Relaxed point defects in Hf6Al2N (Fm-3m)

Each is one defect in a periodic cell, named by the atoms that it adds and removes. Nearby atoms may have rearranged, and its site needn't be the most stable one. Unless it was free, the lattice is the bulk crystal's, which may come from another functional.

V in place of one N atom (Al12Hf36N5V, net moment 2.2 μB), relaxed in r2SCAN:
54
Lattice="8.7396 4.3698 -4.3698 4.3698 -8.7396 -4.3698 -8.7396 4.3698 -4.3698" pbc="T T T"
Al 2.167 2.196 -10.907
Hf 4.364 -0.004 -10.726
Hf 0.032 -2.217 -8.737
Hf 8.709 -2.221 -8.74
Hf 4.366 -2.149 -8.708
Hf -2.22 0.039 -8.736
N 0 0.003 -8.736
Hf 2.22 0.004 -8.7
Hf 6.518 -0.001 -8.708
Hf 4.369 2.149 -8.707
Hf 0.001 2.226 -8.734
Hf 2.148 4.338 -8.739
Hf -0.005 6.357 -8.736
Hf 0.031 -4.37 -6.591
Hf 8.707 -4.368 -6.587
Al 2.187 -2.183 -6.556
Al 6.553 -2.186 -6.552
Hf -4.369 0.032 -6.591
Hf 4.371 -0.006 -6.596
Al -2.183 2.186 -6.557
Al 2.183 2.183 -6.553
Al 6.537 2.167 -6.566
Hf -0.004 4.338 -6.591
Hf 4.374 -4.338 -6.519
Al -2.167 -2.167 -6.544
Hf -0.001 0.006 -6.513
Hf 8.739 -0.032 -6.518
Hf -4.337 4.368 -6.522
Hf 4.339 4.37 -6.518
Al -2.201 6.536 -6.536
Al 2.196 6.537 -6.537
Hf 4.375 -6.357 -4.373
N 0 -4.37 -4.37
Hf 2.222 -4.338 -4.37
Hf 4.368 -2.226 -4.376
Hf 0.001 -2.149 -4.402
N -4.37 0 -4.369
Hf -2.148 0.001 -4.401
Hf 2.15 -0.004 -4.409
N 4.37 -0.003 -4.373
Hf 6.59 -0.039 -4.373
Hf 0.004 2.149 -4.401
Hf -4.339 2.221 -4.369
Hf 4.337 2.217 -4.372
Hf -6.357 4.371 -4.371
Hf -2.222 4.371 -4.371
N 0 4.37 -4.37
Hf 2.222 4.368 -4.368
Hf 6.357 4.368 -4.368
Hf 0.005 0.004 -2.383
Al 2.202 -2.196 -2.202
Al -2.196 2.203 -2.203
Al 2.201 2.203 -2.203
V 0 0 0

Co in place of one Hf atom (Al12CoHf35N6, net moment 0.4 μB), relaxed in r2SCAN:
54
Lattice="8.7396 4.3698 -4.3698 4.3698 -8.7396 -4.3698 -8.7396 4.3698 -4.3698" pbc="T T T"
Al 2.197 -2.185 -10.92
Al 6.538 -2.223 -10.883
Hf 4.515 0.012 -10.915
Al 2.225 2.158 -10.948
Hf 8.723 -2.235 -8.752
Hf 2.257 -0.008 -8.776
N -4.241 -4.37 -8.735
Co -2.049 -4.371 -8.733
Hf 2.089 -4.371 -8.734
N 4.325 -4.365 -8.74
Hf 6.576 -4.365 -8.741
Hf 10.914 -4.363 -8.742
Hf -0.165 -2.257 -8.74
Hf 4.386 -2.137 -8.74
N 0.023 -0.051 -8.749
Hf -2.227 0.108 -8.731
Hf -0.012 2.207 -8.742
Hf 4.395 2.156 -8.73
Hf 2.156 4.265 -8.747
Hf 0.145 6.549 -8.747
Hf 6.526 0.013 -8.63
Al 2.201 -6.55 -6.555
Al 6.543 -6.511 -6.595
Hf -0.169 -4.371 -6.626
Hf 8.728 -4.381 -6.606
Al 2.156 -2.211 -6.588
Hf -4.38 0.015 -6.593
Hf 4.358 0.007 -6.573
Al 2.181 2.177 -6.564
Hf 0.016 4.375 -6.598
Hf 4.398 -4.371 -6.515
Al 6.551 -2.172 -6.543
Al -2.195 -2.123 -6.492
Hf -0.051 -0.002 -6.527
Hf 8.765 -0.005 -6.521
Al -2.214 2.222 -6.525
Al 6.595 2.212 -6.524
Hf -4.535 4.375 -6.478
Hf 4.354 4.387 -6.5
Hf 2.143 -0.003 -4.474
Hf 4.531 -6.553 -4.36
N 0.028 -4.37 -4.414
Hf 2.25 -4.444 -4.418
Hf 4.319 -2.209 -4.364
Hf -0.01 -2.143 -4.38
N -4.342 0.048 -4.365
Hf 6.627 0.041 -4.357
Hf 0.028 2.15 -4.364
Hf 4.359 2.241 -4.354
Hf -4.539 2.26 -4.365
N 4.393 0.013 -4.315
Hf -2.12 0.052 -4.291
Al 2.175 -2.244 -2.243
Hf 0.161 -0.005 -2.182

Co in place of one Al atom (Al11CoHf36N6, net moment 2.8 μB), relaxed in r2SCAN:
54
Lattice="8.7396 4.3698 -4.3698 4.3698 -8.7396 -4.3698 -8.7396 4.3698 -4.3698" pbc="T T T"
Al 2.189 -2.177 -10.919
Hf 4.383 0.013 -10.888
Al 2.182 2.187 -10.921
N -4.354 -4.356 -8.727
Hf -2.145 -4.359 -8.73
Hf 2.146 -4.361 -8.734
N 4.376 -4.367 -8.739
Hf 6.604 -4.369 -8.739
Hf 10.884 -4.358 -8.725
Hf -0.003 -2.218 -8.729
Hf 8.734 -2.227 -8.747
Hf 4.381 -2.138 -8.743
Hf -2.217 -0.006 -8.73
N -0.007 -0.009 -8.726
Hf 2.233 -0.005 -8.733
Hf 6.528 0.01 -8.745
Hf -0.008 2.23 -8.726
Hf 4.38 2.153 -8.745
Hf 2.145 4.36 -8.747
Hf 0.014 6.517 -8.727
Al 2.189 -6.553 -6.553
Al 6.558 -6.554 -6.554
Hf 0 -4.359 -6.589
Hf 8.731 -4.38 -6.595
Co -2.173 -2.177 -6.556
Al 2.194 -2.182 -6.554
Al 6.56 -2.183 -6.552
Hf -4.362 -0.005 -6.587
Hf 4.38 0.005 -6.598
Al -2.182 2.189 -6.552
Al 2.189 2.184 -6.559
Hf 0.003 4.373 -6.598
Al 2.194 6.555 -6.557
Hf 4.378 -4.373 -6.509
Hf -0.004 -0.008 -6.518
Hf 8.733 0.012 -6.508
Al 6.563 2.191 -6.55
Hf -4.37 4.377 -6.508
Hf 4.384 4.361 -6.512
Hf 4.379 -6.518 -4.358
N -0.005 -4.356 -4.378
Hf 2.232 -4.361 -4.376
Hf 4.377 -2.227 -4.365
Hf -0.001 -2.147 -4.377
N -4.354 -0.008 -4.379
Hf -2.145 -0.005 -4.376
Hf 2.146 -0.002 -4.375
N 4.376 0.004 -4.369
Hf 6.604 0.004 -4.366
Hf 0.001 2.143 -4.373
Hf -4.358 2.231 -4.376
Hf 4.373 2.232 -4.369
Al 2.189 -2.183 -2.183
Hf 0.012 0.01 -2.226

Co in place of one N atom (Al12CoHf36N5), relaxed in r2SCAN:
54
Lattice="8.7396 4.3698 -4.3698 4.3698 -8.7396 -4.3698 -8.7396 4.3698 -4.3698" pbc="T T T"
Al 2.163 2.201 -10.904
Hf 4.365 -0.004 -10.779
Hf 0.033 -2.222 -8.738
Hf 8.706 -2.221 -8.741
Hf 4.366 -2.146 -8.703
Hf -2.223 0.04 -8.737
N 0 -0.007 -8.747
Hf 2.223 0.003 -8.699
Hf 6.519 -0.001 -8.706
Hf 4.37 2.148 -8.707
Hf -0.002 2.218 -8.735
Hf 2.149 4.336 -8.739
Hf -0.004 6.409 -8.735
Hf 0.033 -4.371 -6.59
Hf 8.706 -4.368 -6.592
Al 2.186 -2.183 -6.556
Al 6.554 -2.186 -6.552
Hf -4.37 0.032 -6.591
Hf 4.368 -0.005 -6.588
Al -2.184 2.186 -6.557
Al 2.184 2.183 -6.554
Al 6.533 2.164 -6.571
Hf -0.003 4.333 -6.594
Hf 4.373 -4.333 -6.516
Al -2.163 -2.164 -6.539
Hf 0.002 0.005 -6.522
Hf 8.74 -0.032 -6.518
Hf -4.336 4.368 -6.518
Hf 4.336 4.371 -6.519
Al -2.205 6.532 -6.532
Al 2.201 6.533 -6.533
Hf 4.374 -6.409 -4.374
N 0 -4.37 -4.37
Hf 2.221 -4.336 -4.371
Hf 4.372 -2.218 -4.375
Hf -0.001 -2.148 -4.402
N -4.37 0 -4.37
Hf -2.149 0.001 -4.404
Hf 2.147 -0.003 -4.41
N 4.37 0.007 -4.362
Hf 6.593 -0.04 -4.372
Hf 0.003 2.146 -4.406
Hf -4.336 2.221 -4.369
Hf 4.336 2.222 -4.372
Hf -6.41 4.371 -4.371
Hf -2.217 4.37 -4.37
N 0 4.37 -4.37
Hf 2.217 4.37 -4.37
Hf 6.41 4.369 -4.369
Hf 0.004 0.004 -2.331
Al 2.206 -2.201 -2.205
Al -2.201 2.207 -2.207
Al 2.205 2.207 -2.207
Co 0 0 0
